Relaxed structures: amorphous As32Ge24Te44

A learned potential made each cell by melting and quenching, and DFT then relaxed it at 0 K.

A cell of the glass, with its volume free (As32Ge24Te44), relaxed in r2SCAN+rVV10:
100
Lattice="14.687 0 0 0 14.687 0 0 0 14.687" pbc="T T T"
Te 12.567 13.73 0.175
Ge 8.252 0.892 0.487
As 9.037 7.142 0.459
Te 12.473 3.183 0.742
As 4.931 7.889 0.831
Ge 6.418 4.502 0.94
Te 1.657 1.371 1.4
Te 5.888 1.961 1.418
Te 2.893 11.715 1.356
Te 1.742 9.055 1.464
As 8.697 5.008 1.697
Te 13.915 6.962 1.942
As 4.532 5.689 1.987
Te 8.521 9.026 2.205
Te 10.037 0.9 2.328
Te 12.552 9.308 2.402
As 0.866 12.665 2.741
As 5.946 8.803 2.886
Te 1.191 3.529 3.038
Ge 13.297 2.949 3.201
Ge 0.201 10.285 3.157
Te 6.594 12.667 3.504
Ge 8.936 13.764 3.824
Ge 8.021 5.86 3.897
Te 10.713 11.849 3.852
Te 12.865 0.422 4.019
As 5.624 6.561 4.017
Ge 6.592 1.908 4.295
Ge 9.839 7.606 4.283
As 14.198 6.116 4.481
As 12.167 4.636 4.608
Te 3.473 0.16 4.665
As 2.277 12.426 4.755
Te 2.527 8.026 4.876
Te 4.494 3.529 4.979
Te 8.491 3.619 5.142
Ge 0.775 0.747 5.229
As 13.162 8.112 5.506
As 0.514 9.569 5.558
As 9.039 0.198 5.963
Te 8.442 9.003 6.126
Ge 6.206 12.641 6.123
Ge 9.826 11.186 6.242
Ge 11.52 14.318 6.253
As 0.875 2.963 6.534
As 0.706 13.189 6.505
Ge 13.209 3.673 6.671
Te 5.235 10.286 6.739
As 2.945 6.388 6.912
As 4.631 14.396 6.978
Te 10.423 5.809 7.341
As 8.376 12.963 7.288
Ge 5.483 3.905 7.366
Te 6.754 6.191 7.462
Te 12.102 11.326 7.545
Ge 13.791 7.273 7.734
Te 11.657 1.822 7.915
Ge 2.689 13.104 7.936
As 6.73 1.969 8.292
As 4.665 7.449 8.405
As 3.216 10.706 8.388
As 12.646 5.265 8.491
As 1.187 6.337 8.611
As 13.71 0.439 9.045
Ge 10.038 7.994 8.962
Te 0.844 2.325 9.062
As 3.686 3.991 9.086
Te 12.681 9.114 9.332
As 4.579 1.717 9.631
Te 8.251 3.32 9.897
Te 8.76 10.731 9.962
As 4.917 5.802 10.243
As 6.635 9.181 10.335
Ge 4.823 10.908 10.274
Te 1.829 13.982 10.315
As 1.49 7.998 10.453
Te 6.01 13.229 10.518
Te 10.723 14.05 11.011
As 14.498 4.581 11.096
Ge 12.829 0.875 11.347
Te 1.205 11.505 11.292
Te 10.036 6.819 11.419
Ge 7.96 1.191 11.482
Te 13.972 7.237 11.715
Te 12.211 3.418 11.816
Te 3.184 6.687 12.006
Ge 9.399 9.253 12.076
Te 5.197 1.917 12.184
Te 3.591 10.797 12.615
As 7.048 9.539 12.792
Te 4.527 13.853 12.822
Te 1.405 3.824 13.077
Te 6.354 5.087 13.076
As 14.29 14.607 13.117
Te 9.246 2.476 13.427
Te 11.275 10.433 13.415
Ge 10.547 12.944 13.386
Ge 6.84 7.433 14.054
Te 8.051 13.128 14.211
Ge 14.573 2.107 14.28

A cell of the glass, with its volume free (As32Ge24Te44), relaxed in r2SCAN+rVV10:
100
Lattice="14.4458 0 0 0 14.4458 0 0 0 14.4458" pbc="T T T"
Ge 4.639 14.079 0.237
Ge 7.579 4.879 0.274
Te 5.114 6.04 0.268
Te 1.595 8.474 0.327
As 9.689 14.262 0.33
Te 10.666 3.854 0.597
Te 3.332 11.542 0.704
Ge 6.181 8.3 1.064
As 12.713 2.302 1.231
Te 13.13 11.408 1.178
Te 6.27 2.709 1.332
Te 1.133 4.482 1.329
Te 9.113 10.654 1.432
As 8.625 8.056 1.512
Ge 7.999 0.805 1.858
As 11.479 0.229 2.033
Te 2.294 0.851 1.951
Ge 14.094 9.164 1.996
Te 12.36 7.2 2.191
Te 6.121 13.466 2.54
Ge 2.698 7.654 2.903
Ge 1.447 12.382 2.919
Ge 11.138 11.793 3.025
Te 4.877 9.236 3.102
Ge 13.99 5.423 3.205
Ge 6.757 4.704 3.357
Ge 4.275 0.764 3.837
Te 9.758 1.247 3.78
Te 4.155 4.809 3.818
Te 1.113 9.687 4.083
Te 1.095 1.884 4.284
As 12.661 3.595 4.265
Te 10.436 5.096 4.602
Te 13.658 12.939 4.907
Te 11.042 9.905 5.023
Te 3.231 12.939 5.057
Te 7.352 7.855 5.152
Te 7.383 2.914 5.269
Te 0.673 6.244 5.396
Te 6.95 11.651 5.891
As 11.487 6.953 6.207
Ge 1.162 14.357 6.201
As 3.641 4.096 6.267
As 13.963 4.036 6.383
Ge 10.286 13.704 6.356
Ge 12.72 11.105 6.617
As 5.233 2.24 6.661
Te 12.337 1.053 6.822
Ge 6.048 9.405 6.839
Te 3.424 9.568 6.826
Ge 9.877 3.491 6.896
Ge 9.148 7.357 7.034
As 4.728 5.869 7.631
Te 8.432 0.48 7.908
Te 13.984 9.206 7.948
Te 12.151 5.06 8.031
Ge 6.594 13.058 8.029
Te 8.199 5.236 8.221
Te 2.577 7.276 8.221
Te 11.142 12.172 8.557
As 4.511 14.289 8.569
As 6.064 2.974 8.918
Te 1.883 3.676 9.037
Te 9.328 9.07 8.983
Te 0.81 12.93 9.003
Ge 6.729 9.378 9.199
Te 12.304 1.712 9.525
As 4.328 4.577 9.685
As 3.928 12.19 9.794
Ge 12.879 13.644 9.874
Ge 0.237 10.585 10.146
As 6.4 11.678 10.1
As 5.438 1.151 10.454
Te 5.848 7.392 10.644
Ge 8.373 6.377 10.842
Te 14.12 7.18 10.8
As 7.758 0.282 11.013
As 9.054 2.42 11.341
Te 2.49 9.729 11.312
As 1.575 0.568 11.391
As 0.843 3.834 11.471
Te 11.881 5.954 11.837
As 11.19 9.877 11.788
As 3.446 13.446 11.952
Te 7.171 4.131 12.089
As 1.658 6.047 12.115
As 12.5 13.074 12.22
As 13.391 10.781 12.326
As 8.088 9.535 12.382
Te 2.588 2.524 12.901
As 1.89 11.795 12.915
As 12.882 1.974 13.236
Ge 9.596 11.327 13.199
As 14.357 14.333 13.242
Te 6.962 13.54 13.296
Ge 10.327 1.802 13.417
As 11.365 8.07 13.397
As 8.929 7.539 13.554
Te 5.86 10.079 13.637
As 0.21 6.284 14.128

A cell of the glass, with its volume free (As32Ge24Te44), relaxed in r2SCAN+rVV10:
100
Lattice="14.6029 0 0 0 14.6029 0 0 0 14.6029" pbc="T T T"
As 6.151 4.342 0.216
Te 6.552 13.116 0.238
Ge 8.018 9.998 0.396
Te 4.035 1.337 0.519
Ge 11.322 6.808 0.613
Ge 10.758 13.568 0.823
Ge 3.481 3.921 1.03
Te 0.801 4.598 1.496
Ge 7.139 6.21 1.524
Te 13.496 11.757 1.56
Te 0.118 0.602 1.896
As 1.282 8.885 1.875
As 13.419 9.152 1.891
As 5.53 8.031 2.019
Ge 8.434 13.717 1.962
Te 3.032 12.884 2.084
As 12.319 1.527 2.379
Ge 1.5 6.653 2.893
As 10.195 4.457 3.03
Te 9.095 9.717 2.966
Te 11.692 6.645 3.137
As 8.046 1.242 3.193
As 4.573 4.133 3.334
Ge 3.97 6.525 3.263
Ge 0.804 12.107 3.286
As 11.59 14.193 3.71
Ge 8.066 12.029 3.772
Te 7.969 5.506 3.865
As 1.769 10.005 4.062
As 6.73 8.593 4.156
Te 5.597 11.036 4.255
As 0.719 14.342 4.341
Te 13.126 3.067 4.41
Te 5.847 0.505 4.5
As 9.775 0.774 4.976
Te 2.591 3.704 4.963
As 10.714 3.515 5.223
Te 0.308 6.529 5.248
Te 12.24 10.101 5.361
As 13.191 0.061 5.577
Te 4.171 7.665 5.631
Ge 0.049 9.073 5.551
As 9.151 12.941 5.744
Ge 7.144 14.061 6.514
Te 2.712 12.79 6.636
Ge 3.881 5.279 6.721
Te 12.821 12.305 6.912
Te 6.004 3.833 7.067
Ge 4.57 10.771 7.122
Te 9.926 6.7 7.469
Te 8.301 1.276 7.935
Te 9.158 10.58 7.937
Te 0.835 9.347 8
As 5.924 12.675 8.083
Te 3.261 2.093 8.286
Ge 0.666 11.987 8.393
Te 13.359 4.375 8.516
As 9.289 4.51 8.717
As 0.943 0.958 9.039
Te 2.875 6.013 9.051
Ge 3.84 13.674 9.084
Ge 6.916 5.067 9.21
Ge 8.883 8.34 9.256
Te 11.996 0.768 9.406
Te 6.38 7.603 9.479
Ge 7.867 12.256 9.567
Te 12.431 8.148 10.024
Te 3.383 11.095 10.034
As 13.928 2.442 10.188
Ge 3.683 3.805 10.227
Ge 8.71 14.594 10.334
Ge 12.398 5.566 10.65
As 12.539 11.573 10.75
Te 6.121 0.448 11.123
As 1.935 0.444 11.249
As 5.956 3.861 11.202
Te 9.988 4.785 11.236
As 0.404 8.399 11.447
As 10.239 8.472 11.443
Te 7.061 10.596 11.462
As 10.297 10.991 11.598
Ge 12.305 13.935 11.561
Te 2.087 2.989 12.099
Te 3.181 8.508 12.116
As 4.89 11.9 12.125
Te 14.438 10.804 12.424
As 13.729 4.97 12.677
As 5.79 5.799 12.821
Te 14.428 0.102 12.893
Te 10.222 0.115 13.046
As 0.014 7.102 13.576
Ge 6.231 0.876 13.726
Te 3.334 6.042 13.85
As 4.131 10.234 13.829
As 12.707 8.541 14.138
Te 8.116 2.685 14.206
Te 2.319 12.141 14.157
Te 11.767 4.41 14.293
Te 10.476 10.977 14.305
Te 8.796 7.338 14.358

A cell of the glass, with its volume free (As32Ge24Te44), relaxed in r2SCAN+rVV10:
100
Lattice="14.4545 0 0 0 14.4545 0 0 0 14.4545" pbc="T T T"
As 10.692 8.691 0.244
Te 11.468 1.467 0.926
Ge 7.627 12.745 1.045
As 2.385 1.818 1.078
Te 6.592 10.078 1.084
Te 10.236 12.19 1.187
Ge 0.544 5.795 1.353
As 3.283 11.499 1.741
Ge 3.902 5.975 1.882
Ge 10.331 3.625 2.002
As 9.456 7.344 1.956
Ge 14.277 13.561 2.158
As 3.924 0.32 2.341
Te 13.577 7.874 2.294
As 2.243 9.351 2.456
Te 6.075 4.635 2.737
Ge 9.437 0.472 2.778
Ge 8.396 9.32 2.935
As 13.156 1.223 2.964
As 4.407 8.176 2.985
As 2.134 13.231 3.141
As 6.528 13.392 3.217
Te 1.982 4.862 3.293
As 5.259 11.259 3.294
Ge 11.452 6.857 3.391
As 12.086 4.478 3.49
As 10.05 11.028 3.504
Te 13.602 11.45 3.574
As 8.735 2.874 3.666
As 11.41 14.412 4.276
Ge 3.7 1.54 4.508
As 2.028 9.826 4.884
Te 8.496 12.677 4.853
Te 5.056 3.677 5.117
As 10.414 3.856 5.244
Te 7.254 8.828 5.194
Te 1.146 1.633 5.297
As 8.601 6.567 5.33
Te 3.746 7.961 5.536
Ge 13.215 13.136 5.741
Te 10.947 7.682 5.816
As 3.102 12.083 5.854
Ge 10.912 1.594 6.053
Te 14.359 8.797 6.056
Te 8.281 1.423 6.59
Te 4.488 0.239 6.74
Te 13.734 5.031 6.953
Te 2.105 5.106 6.982
Te 11.315 11.735 7.126
As 0.961 12.181 7.172
Te 4.667 10.756 7.563
Ge 2.203 1.294 7.678
Ge 8.035 6.182 7.713
Te 12.741 1.273 7.912
Te 5.546 5.597 8.15
As 0.572 10.008 8.276
As 7.595 12.455 8.731
As 9.289 4.4 8.823
Ge 2.859 9.019 8.896
Ge 11.614 13.565 8.942
Ge 7.998 0.414 8.989
As 2.381 3.418 9.001
Te 8.345 8.406 9.096
Te 1.408 13.816 9.235
Ge 0.077 4.469 9.392
As 11.249 5.814 9.459
As 5.575 8.031 9.454
As 5.267 12.448 9.542
Te 6.067 1.784 10.234
Te 1.245 6.712 10.254
As 9.972 0.186 10.416
As 13.178 12.509 10.594
Te 12.444 4.014 10.94
Ge 8.455 5.15 11.019
Te 12.05 10.155 11.035
Te 8.717 12.399 11.111
Te 2.517 10.326 11.247
Te 5.791 10.494 11.207
As 9.888 7.192 11.257
Te 1.29 1.737 11.619
Te 4.943 7.197 11.846
Ge 0.023 9.671 11.936
As 6.228 4.903 12.099
Te 9.397 3.116 12.425
As 14.428 7.272 12.46
Ge 2.03 4.267 12.645
Te 12.417 14.011 12.608
Ge 5.589 1.013 12.768
Te 4.143 13.331 13.068
Te 8.631 9.352 13.206
Ge 1.96 0.216 13.629
Te 11.45 6.361 13.557
Te 7.881 0.541 14.006
Te 4.212 3.078 14.125
Te 2.171 7.103 14.14
Ge 14.409 13.234 14.149
Te 14.3 3.83 14.228
Te 7.199 5.985 14.348
Ge 9.506 4.782 14.428
Te 0.036 10.676 14.379

A cell of the glass, with its volume free (As32Ge24Te44), relaxed in r2SCAN+rVV10:
100
Lattice="14.5684 0 0 0 14.5684 0 0 0 14.5684" pbc="T T T"
Te 11.649 10.603 0.149
As 11.463 14.334 0.146
Ge 4.124 4.337 0.437
Ge 7.787 5.911 0.432
Ge 9.399 11.901 0.387
As 13.271 1.213 0.953
Te 7.303 10.383 1.154
Te 11.205 6.797 1.403
Te 3.745 6.998 1.425
Te 14.439 5.182 1.657
Ge 8.601 1.006 1.778
Te 1.718 2.304 1.852
Ge 1.184 7.394 1.91
As 10.078 13.61 2.033
As 5.595 12.269 2.179
As 6.217 0.891 2.319
Te 6.242 3.511 2.345
As 13.732 13.8 2.366
Te 9.877 3.065 2.826
Te 3.501 10.781 2.833
As 7.761 6.395 2.92
As 12.383 2.315 3.048
As 1.485 14.501 3.012
Ge 8.299 8.789 3.162
Te 10.883 8.84 3.309
Ge 0.368 3.538 3.841
As 5.414 6.021 3.776
Te 0.641 8.782 4.064
As 12.545 0.255 4.402
Ge 6.179 0.437 4.704
As 5.92 12.529 4.704
As 3.446 12.708 4.688
Te 2.497 4.949 5.075
Te 4.91 8.311 5.082
As 7.551 9.88 5.232
Te 0.44 0.776 5.283
Te 3.919 1.621 5.31
Te 12.819 5.508 5.529
Ge 9.127 5.937 5.53
Te 9.787 11.503 5.453
Ge 0.566 6.666 5.666
Te 8.349 1.298 5.813
Te 6.551 4.884 6.064
Te 0.034 11.174 6.554
As 8.413 8.124 6.752
Ge 2.535 11.934 6.886
As 6.113 7.255 7.201
Te 11.965 8.745 7.24
Ge 2.894 5.305 7.839
Ge 3.955 1.062 7.944
Te 3.653 9.816 8.023
Ge 9.432 11.615 8.026
Te 5.867 13.19 8.098
Ge 7.718 0.449 8.189
Ge 12.546 6.264 8.245
Te 0.899 7.058 8.239
As 7.116 10.857 8.209
Te 9.715 5.57 8.264
As 10.32 3.033 8.483
As 2.416 13.681 8.588
As 0.036 14.305 8.593
Te 1.998 2.907 8.71
As 13.542 12.084 8.78
Te 9.916 13.953 9.115
As 6.829 2.509 9.275
Te 10.78 9.873 9.467
Te 12.542 3.363 9.857
Te 4.647 5.616 9.959
Ge 4.344 10.591 10.426
As 8.958 2.55 10.53
As 6.851 10.775 10.647
Ge 3.677 3.339 10.762
Te 0.085 10.8 10.834
As 5.267 1.424 10.875
Te 7.419 8.235 10.931
Te 0.107 0.383 11.116
As 3.779 12.912 11.115
Te 12.301 7.383 11.306
As 8.844 4.817 11.472
Ge 11.312 4.971 11.53
Te 0.569 5.516 11.541
Ge 1.397 12.806 11.915
As 3.555 8.785 11.953
Te 8.853 12.935 12.56
As 10.11 0.655 12.864
Te 2.122 3.595 12.876
As 5.752 8.263 12.984
Te 5.813 5.57 13.107
Ge 12.604 12.542 13.075
As 5.043 12.437 13.234
Ge 5.62 2.057 13.322
Ge 13.671 6.539 13.573
Ge 9.043 4.051 13.865
Te 3.227 10.493 13.924
As 8.184 1.725 13.991
Te 11.686 4.047 13.972
Te 9.438 7.715 13.973
Te 3.987 0.096 14.2
Te 0.342 8.821 14.445
Te 0.446 12.726 14.392

A cell of the glass, with its volume free (As32Ge24Te44), relaxed in r2SCAN+rVV10:
100
Lattice="14.6161 0 0 0 14.6161 0 0 0 14.6161" pbc="T T T"
As 4.866 2.853 0.091
Te 4.878 10.508 0.092
As 13.839 7.381 0.51
Ge 6.706 12.449 0.808
Ge 13.956 2.419 0.88
Ge 8.872 4.581 0.93
Ge 10.408 7.914 0.893
Te 14.601 14.536 0.914
Te 8.805 1.868 1.336
Te 11.305 5.47 1.333
Te 9.06 11.485 1.275
Te 1.456 3.809 1.419
Te 7.854 8.033 1.408
Te 0.923 11.198 1.611
As 12.079 14.31 1.604
As 5.485 5.407 2.228
Te 11.87 9.588 2.161
As 5.685 2.956 2.494
Te 12.181 2.151 2.838
As 7.837 5.798 2.796
Te 5.89 13.461 3.042
As 2.542 12.351 3.38
Te 3.837 10.05 3.599
As 3.588 2.357 3.701
Te 0.997 7.475 3.803
As 6.273 10.972 3.997
Te 13.772 5.449 4.345
As 13.801 10.978 4.398
As 3.207 4.534 4.858
Te 0.571 1.324 5.037
Te 6.11 7.888 5.08
As 10.037 10.508 5.081
Te 7.558 3.603 5.279
Te 11.779 14.002 5.271
As 4.507 0.898 5.432
As 1.073 12.306 5.404
Ge 0.902 3.889 5.526
As 14.486 8.914 5.67
Te 9.061 14.426 5.707
Te 10.05 6.404 5.787
As 12.065 11.51 6.149
Te 11.523 3.086 6.271
As 6.149 11.755 6.344
As 1.86 10.202 6.484
Ge 8.61 11.993 6.5
Ge 5.656 2.621 6.721
Ge 7.522 5.909 6.714
Ge 10.096 8.748 6.839
As 2.471 0.753 6.854
Ge 6.369 9.426 7.118
As 4.074 4.424 7.166
Ge 12.916 1.03 7.322
As 12.726 6.295 7.796
As 0.489 3.734 7.947
Te 0.835 6.346 8.277
Te 13.947 12.851 8.293
As 2.701 2.776 8.386
Te 12.115 8.78 8.553
As 8.357 9.003 8.556
Te 4.424 8.472 8.737
As 0.93 10.77 8.733
Ge 10.655 3.282 8.757
Te 6.312 1.338 8.94
Te 8.992 11.471 9.046
As 3.102 11.928 9.153
Te 10.861 0.692 9.263
Te 8.589 4.942 9.315
Te 0.553 0.202 9.876
Te 12.262 4.949 10.001
Ge 6.326 6.973 9.993
Ge 6.732 3.435 10.409
As 3.251 10.001 10.732
Te 4.708 5.009 10.931
Ge 1.77 6.701 10.971
As 2.573 13.566 10.952
Te 12.463 11.768 11.091
Te 6.232 12.933 11.392
Te 14.228 8.34 11.45
Ge 12.258 14.408 11.598
Te 6.988 8.61 12.039
Te 0.787 4.44 12.074
Ge 5.317 10.562 12.051
As 8.213 2.962 12.336
Te 1.304 11.685 12.395
Te 9.634 14.186 12.644
Te 10.529 8.214 12.9
As 12.723 6.749 12.993
Ge 9.809 11.384 13.224
Te 12.482 2.814 13.34
As 7.812 5.159 13.404
Ge 5.946 14.062 13.731
Ge 0.687 9.111 13.947
Te 12.379 11.568 13.892
Ge 6.92 1.724 13.993
Te 2.864 7.49 14.086
As 5.485 5.224 14.32
Ge 0.96 5.741 14.334
Ge 10.89 0.978 14.429
Te 3.456 0.018 14.46
Ge 2.724 12.116 14.532
